Relaxed surfaces of LaSi7AlHg7Cu16Te32 (P-42m)

Miller indices refer to the conventional cell with roughly a = 12.2 Å, c = 11.8 Å. A slab's termination, or an adsorbate's site, needn't be the most stable one. Unless it was free, the lattice is the bulk crystal's, which may come from another functional.

A (101) slab (2 Al, 32 Cu, 14 Hg, 2 La, 14 Si and 64 Te atoms), relaxed in r2SCAN with the first 63 atoms held:
128
Lattice="12.3077 0 0 0 17.2257 0 0 0 31.0603" pbc="T T F"
Te 7.845 8.317 12.086
Te 1.691 8.288 12.191
Cu 3.146 14.676 12.205
Cu 9.162 14.679 12.202
Hg 3.105 1.854 12.261
Hg 9.202 1.859 12.266
Te 1.413 4.169 12.291
Te 7.545 4.173 12.259
Cu 3.093 6.121 12.281
Cu 9.214 6.141 12.261
Si 3.078 10.424 12.259
Si 9.23 10.473 12.309
Te 1.59 12.593 12.347
Te 7.57 16.728 12.278
Te 7.751 12.543 12.441
Te 10.652 14.357 14.242
Te 4.738 14.709 14.254
Cu 6.14 3.944 14.412
Te 10.617 6.006 14.426
Hg 0 8.251 14.436
Hg 6.154 8.251 14.436
Te 10.617 10.496 14.446
Te 4.462 10.601 14.419
Cu 0.002 12.43 14.404
La 0 16.864 14.436
Si 6.154 16.864 14.436
Cu 0.002 4.072 14.467
Te 4.462 5.9 14.453
Cu 6.14 12.558 14.46
Te 4.738 1.793 14.617
Te 10.652 2.145 14.629
Te 7.751 3.958 16.431
Te 1.59 3.909 16.525
Si 9.23 6.028 16.563
Si 3.078 6.077 16.613
Cu 3.093 10.381 16.591
Cu 9.214 10.361 16.611
Te 1.413 12.333 16.581
Te 7.545 12.329 16.613
Hg 3.105 14.647 16.611
Hg 9.202 14.642 16.606
Te 7.57 17 16.594
Cu 3.146 1.826 16.667
Cu 9.162 1.823 16.67
Te 1.691 8.214 16.681
Te 7.845 8.184 16.785
Te 1.656 17.005 16.946
Cu 12.306 8.132 18.613
Te 4.763 10.342 18.559
Te 10.895 10.31 18.562
Te 10.718 1.637 18.75
Al 0 3.854 18.741
Hg 6.154 3.854 18.741
Te 10.718 6.071 18.733
Te 4.557 6.166 18.685
Cu 6.168 8.184 18.742
Si 0 12.467 18.741
Si 6.154 12.467 18.741
Cu 6.168 16.749 18.74
Te 4.557 1.542 18.797
Te 4.763 14.592 18.924
Te 10.895 14.624 18.92
Cu 12.306 16.802 18.869
Te 1.753 17.06 7.321
Te 1.162 8.711 7.692
Te 7.495 8.696 7.741
Te 7.913 12.8 7.8
Te 1.329 4.014 7.994
Te 1.369 12.883 8.037
Te 7.6 3.881 8.069
Te 7.815 16.943 8.179
Cu 2.657 1.913 8.477
Hg 8.773 6.453 8.55
Hg 2.574 6.553 8.555
Cu 2.407 10.642 8.643
Cu 8.824 10.608 8.619
Si 8.903 14.834 8.742
Cu 8.941 1.885 8.855
Si 2.288 15.19 8.866
Cu 0.616 16.831 9.608
Te 4.741 1.894 9.925
Te 11.131 1.73 10.036
Cu 0.231 8.315 10.04
Cu 6.318 8.344 9.983
Te 4.532 14.916 10.014
Si 0.028 4.003 10.133
Si 6.137 4.035 10.11
Te 4.427 10.202 10.101
Hg 6.125 12.43 10.086
Te 10.77 10.349 10.222
Al 12.258 12.561 10.219
Cu 6.098 16.957 10.157
Te 4.792 6.221 10.296
Te 10.974 6.178 10.345
Te 10.879 14.922 10.264
Te 1.667 16.702 11.886
Te 1.456 7.957 20.649
Hg 2.936 10.32 20.726
Te 7.903 16.737 20.672
Cu 3.073 5.994 20.791
Te 7.602 12.587 20.849
Si 3.022 1.633 20.853
Si 9.202 1.72 20.916
Te 1.585 3.846 20.885
Te 7.707 7.978 20.852
Te 1.393 12.671 20.883
Te 1.678 16.698 20.872
Te 7.845 3.886 21.019
Cu 9.382 5.953 21.006
Cu 3.22 14.56 21.033
Cu 9.356 14.567 21.037
Hg 9.554 10.48 21.125
Cu 5.691 3.783 22.286
Si 5.722 8.001 22.301
Cu 11.846 3.855 22.37
Cu 5.617 12.298 22.392
Hg 5.649 16.46 22.436
Cu 11.794 12.383 22.522
Hg 11.731 16.521 22.6
Te 4.341 1.788 22.982
Te 10.518 1.819 23.039
Te 4.535 5.939 22.954
Te 10.831 6.009 23.121
Te 4.666 10.062 23.151
Te 4.355 14.238 23.303
Te 10.423 14.299 23.338
La 0.687 8.032 23.53
Te 10.879 10.261 23.553

A (101) slab (2 Al, 32 Cu, 14 Hg, 2 La, 14 Si and 64 Te atoms), relaxed in r2SCAN with the first 78 atoms held:
128
Lattice="12.3077 0 0 0 17.2257 0 0 0 33.1222" pbc="T T F"
Te 7.751 12.752 12.165
Cu 3.093 1.949 12.325
Cu 9.214 1.929 12.345
Te 1.413 3.901 12.315
Te 7.545 3.897 12.346
Hg 3.105 6.216 12.345
Hg 9.202 6.211 12.34
Te 7.57 8.568 12.328
Te 1.59 12.703 12.259
Si 9.23 14.822 12.297
Si 3.078 14.871 12.347
Cu 3.146 10.619 12.401
Cu 9.162 10.616 12.403
Te 1.691 17.007 12.414
Te 7.845 16.978 12.519
Te 1.656 8.573 12.68
Te 4.763 1.91 14.293
Te 10.895 1.878 14.296
Cu 12.306 16.925 14.347
Te 4.557 14.96 14.419
Si 0 4.035 14.475
Si 6.154 4.035 14.475
Cu 6.168 8.317 14.474
Te 4.557 10.336 14.531
Te 10.718 10.431 14.484
Al 0 12.648 14.475
Hg 6.154 12.648 14.475
Te 10.718 14.865 14.466
Cu 6.168 16.978 14.476
Cu 12.306 8.37 14.603
Te 4.763 6.16 14.657
Te 10.895 6.192 14.654
Te 1.656 16.723 16.27
Te 7.845 8.317 16.431
Te 1.691 8.288 16.536
Cu 3.146 14.676 16.549
Cu 9.162 14.679 16.547
Hg 3.105 1.854 16.605
Hg 9.202 1.859 16.61
Te 1.413 4.169 16.635
Te 7.545 4.173 16.604
Cu 3.093 6.121 16.625
Cu 9.214 6.141 16.605
Si 3.078 10.424 16.603
Te 7.57 16.728 16.623
Si 9.23 10.473 16.653
Te 1.59 12.593 16.691
Te 7.751 12.543 16.785
Te 10.652 14.357 18.587
Te 4.738 14.709 18.599
Cu 0.002 12.43 18.749
Cu 6.14 3.944 18.756
Cu 0.002 4.072 18.812
Te 4.462 5.9 18.798
Te 10.617 6.006 18.771
Hg 0 8.251 18.78
Hg 6.154 8.251 18.78
Te 10.617 10.496 18.79
Te 4.462 10.601 18.763
Cu 6.14 12.558 18.805
La 0 16.864 18.78
Si 6.154 16.864 18.78
Te 4.738 1.793 18.962
Te 10.652 2.145 18.974
Te 7.751 3.958 20.776
Te 1.59 3.909 20.87
Si 9.23 6.028 20.908
Cu 3.093 10.381 20.936
Te 1.413 12.333 20.926
Te 7.57 17 20.938
Cu 3.146 1.826 21.012
Cu 9.162 1.823 21.014
Si 3.078 6.077 20.958
Te 1.691 8.214 21.025
Cu 9.214 10.361 20.956
Te 7.545 12.329 20.957
Hg 3.105 14.647 20.956
Hg 9.202 14.642 20.951
Te 7.246 13.065 7.817
Te 7.6 0.071 7.925
Te 7.582 4.267 8.232
Te 7.437 8.36 8.188
Cu 8.472 15.057 8.633
Si 8.637 2.13 8.695
Hg 8.646 10.93 8.693
Cu 8.819 6.359 8.914
La 1.128 8.679 9.803
Te 11.099 6.567 9.94
Te 4.575 6.385 9.96
Te 4.226 2.275 10.061
Cu 6.092 12.751 10.099
Te 10.516 14.707 10.087
Te 10.657 2.23 10.176
Te 4.545 10.565 10.232
Te 4.346 14.663 10.201
Cu 5.914 4.14 10.286
Si 6.013 8.484 10.252
Te 10.92 10.473 10.324
Hg 5.647 17.207 10.358
Hg 11.936 17.009 10.597
Cu 11.865 4.368 10.709
Cu 11.878 12.709 10.759
Te 7.85 8.197 21.087
Te 1.706 17.029 21.396
Hg 5.482 3.616 22.38
Cu 5.775 8.179 22.449
Cu 5.596 16.62 22.435
Si 5.709 12.299 22.595
Al 12.043 3.798 22.91
Te 10.679 6.111 22.996
Te 10.812 10.371 22.971
Si 12.139 12.52 22.973
Te 10.602 1.66 23.125
Te 4.432 6.14 23.108
Cu 0.078 8.175 23.119
Te 4.513 10.233 23.139
Te 10.86 14.72 23.248
Cu 0.077 16.988 23.423
Te 4.859 14.46 23.494
Te 4.574 1.329 23.654
Si 2.004 1.154 24.009
Cu 2.389 5.693 24.491
Cu 2.611 14.466 24.59
Hg 1.633 9.882 24.888
Te 1.328 3.464 25.001
Te 1.117 12.536 25.164
Te 0.931 7.396 25.516
Te 1.553 16.522 25.59

A (110) slab (2 Al, 32 Cu, 14 Hg, 2 La, 14 Si and 64 Te atoms), relaxed in r2SCAN with the first 64 atoms held:
128
Lattice="12.0517 0 0 0 17.4057 0 0 0 31.1527" pbc="T T F"
La 0 0 12.238
Al 6.026 0 12.238
Te 4.481 2.249 12.238
Te 10.16 2.341 12.238
Si 6.061 4.352 12.238
Hg 12.048 4.392 12.238
Te 4.394 6.311 12.238
Te 10.435 6.736 12.238
Si 0 8.703 12.238
Hg 6.026 8.703 12.238
Te 10.435 10.67 12.238
Te 4.394 11.095 12.238
Hg 12.048 13.014 12.238
Si 6.061 13.053 12.238
Te 10.16 15.064 12.238
Te 4.481 15.157 12.238
Te 1.617 8.703 14.205
Te 7.604 4.418 14.264
Te 7.604 12.988 14.264
Cu 2.995 6.529 14.392
Cu 9.056 6.549 14.412
Cu 2.995 10.877 14.392
Cu 9.056 10.857 14.412
Te 7.571 0 14.487
Cu 3.125 2.226 14.461
Cu 8.927 2.223 14.464
Cu 3.125 15.18 14.461
Cu 8.927 15.183 14.464
Te 1.892 0 14.579
Te 1.637 4.349 14.589
Te 7.658 8.703 14.63
Te 1.637 13.057 14.589
Te 4.448 6.677 16.523
Hg 0.004 8.703 16.549
Te 4.448 10.729 16.523
Hg 0.004 0 16.629
Si 5.991 0 16.59
Te 10.415 2.351 16.587
Si 0 4.351 16.589
Hg 6.026 4.351 16.589
Te 10.415 6.351 16.592
Si 5.991 8.703 16.588
Te 10.415 11.054 16.592
Si 0 13.054 16.589
Hg 6.026 13.054 16.589
Te 10.415 15.054 16.587
Te 4.448 2.026 16.656
Te 4.448 15.379 16.656
Te 7.658 0 18.549
Te 1.637 4.354 18.589
Te 1.892 8.703 18.599
Te 1.637 13.052 18.589
Cu 3.125 6.477 18.718
Cu 8.927 6.48 18.715
Te 7.571 8.703 18.692
Cu 3.125 10.929 18.718
Cu 8.927 10.926 18.715
Cu 2.995 2.174 18.787
Cu 9.056 2.154 18.767
Cu 2.995 15.232 18.787
Cu 9.056 15.252 18.767
Te 7.604 4.285 18.914
Te 7.604 13.121 18.914
Te 1.617 0 18.974
Te 4.537 1.923 7.601
Si 6.164 8.703 7.586
Te 4.537 15.482 7.601
Si 6.353 0 7.664
Te 4.28 6.864 7.726
Te 4.28 10.542 7.726
Te 10.258 2.35 7.873
Te 10.329 6.287 7.861
Te 10.329 11.119 7.861
Te 10.258 15.056 7.873
Hg 5.453 4.432 8.161
Hg 5.453 12.973 8.161
Hg 11.72 0 8.509
Si 11.652 4.299 8.531
Si 11.652 13.107 8.531
Hg 11.615 8.703 8.553
Te 1.701 4.329 9.839
Te 1.701 13.077 9.839
Te 2.006 0 9.916
Cu 3.322 2.199 9.851
Te 7.527 8.703 9.864
Cu 3.322 15.207 9.851
Cu 3.123 6.556 9.991
Cu 3.123 10.85 9.991
Te 7.514 0 10.065
Cu 8.827 2.226 10.066
Cu 8.976 6.608 10.09
Cu 8.976 10.798 10.09
Cu 8.827 15.18 10.066
Te 7.517 4.446 10.166
Te 7.517 12.959 10.166
Te 1.693 8.703 10.302
Te 4.534 6.459 20.832
Te 10.413 6.635 20.837
Te 10.413 10.771 20.837
Te 4.534 10.947 20.832
Te 10.539 2.083 20.864
Te 4.479 2.29 20.866
Si 6.056 4.322 20.95
Si 6.056 13.084 20.95
Te 4.479 15.116 20.866
Te 10.539 15.323 20.864
Si 12.043 0 20.97
Al 6.095 8.703 20.952
Hg 6.308 0 21.169
Hg 0.14 4.496 21.219
Hg 0.14 12.91 21.219
La 0.641 8.703 21.453
Cu 8.453 6.556 22.388
Cu 8.453 10.85 22.388
Cu 8.614 2.119 22.49
Cu 2.575 2.205 22.507
Cu 2.575 15.201 22.507
Cu 8.614 15.287 22.49
Cu 2.956 6.493 22.82
Cu 2.956 10.913 22.82
Te 1.439 0 23.021
Te 7.436 4.309 23.021
Te 7.436 13.097 23.021
Te 7.373 8.703 23.151
Te 1.789 4.387 23.412
Te 1.789 13.019 23.412
Te 7.759 0 23.48
Te 2.594 8.703 23.912
